Relaxed point defects in Hf2Sc2N3 (R-3m)

Each is one defect in a periodic cell, named by the atoms that it adds and removes. Nearby atoms may have rearranged, and its site needn't be the most stable one. Unless it was free, the lattice is the bulk crystal's, which may come from another functional.

O in place of one N atom (Hf18N26OSc18), relaxed in r2SCAN:
63
Lattice="1.6012 0.9244 10.3399 -11.2081 -0.9244 -10.3399 -17.6127 -10.1687 -20.6797" pbc="T T T"
Hf -24.012 -10.167 -24.565
N -22.417 -9.245 -23.297
Sc -20.814 -8.32 -21.953
N -19.207 -7.408 -20.68
Sc -22.415 -9.242 -19.406
Sc -19.244 -9.227 -19.38
N -20.808 -8.323 -18.078
N -17.611 -8.33 -18.077
Hf -19.216 -7.388 -16.794
Hf -16.011 -7.388 -16.798
Hf -19.22 -9.242 -14.221
Hf -16.012 -9.244 -14.209
Hf -17.618 -6.466 -14.225
Hf -14.406 -6.467 -14.225
N -12.81 -5.546 -12.957
N -17.605 -8.326 -12.943
N -14.421 -8.326 -12.942
N -16.012 -5.554 -12.941
Sc -16.012 -7.361 -11.639
Sc -12.81 -7.396 -11.612
Sc -14.413 -4.621 -11.614
Sc -11.208 -4.621 -11.613
N -14.417 -6.483 -10.341
N -11.209 -6.471 -10.341
N -12.802 -3.686 -10.339
N -9.614 -3.685 -10.34
Sc -16.012 -5.547 -9.067
Sc -12.807 -5.547 -9.066
Sc -9.608 -5.547 -9.064
Sc -14.38 -8.302 -9.04
Sc -11.208 -2.808 -9.04
N -12.815 -7.399 -7.736
N -14.409 -4.622 -7.723
N -11.207 -4.615 -7.738
N -8.005 -4.622 -7.725
N -9.615 -1.843 -7.737
Hf -11.207 -6.47 -6.453
Hf -12.814 -3.702 -6.454
Hf -9.602 -3.703 -6.454
Hf -6.404 -3.698 -6.463
Hf -7.999 -0.927 -6.459
Hf -9.607 -5.547 -3.877
Hf -11.209 -2.78 -3.881
Hf -8.004 -2.78 -3.886
Hf -4.805 -2.774 -3.886
N -8.006 -4.623 -2.615
N -9.608 -1.839 -2.603
N -6.412 -1.846 -2.601
N -3.197 -1.846 -2.604
Sc -6.403 -3.697 -1.276
Sc -7.976 -0.942 -1.3
Sc -4.804 -0.927 -1.274
Sc -1.631 -0.942 -1.3
N -4.803 -2.773 0.001
N -6.419 0 -0.001
N -3.188 0 0.001
O 0 0 0
Sc -6.406 -1.849 1.273
Sc -3.201 -1.848 1.272
N -4.803 -0.923 2.617
N -1.59 -0.918 2.602
Hf -3.208 -0.002 3.885
Hf 0 0 3.869
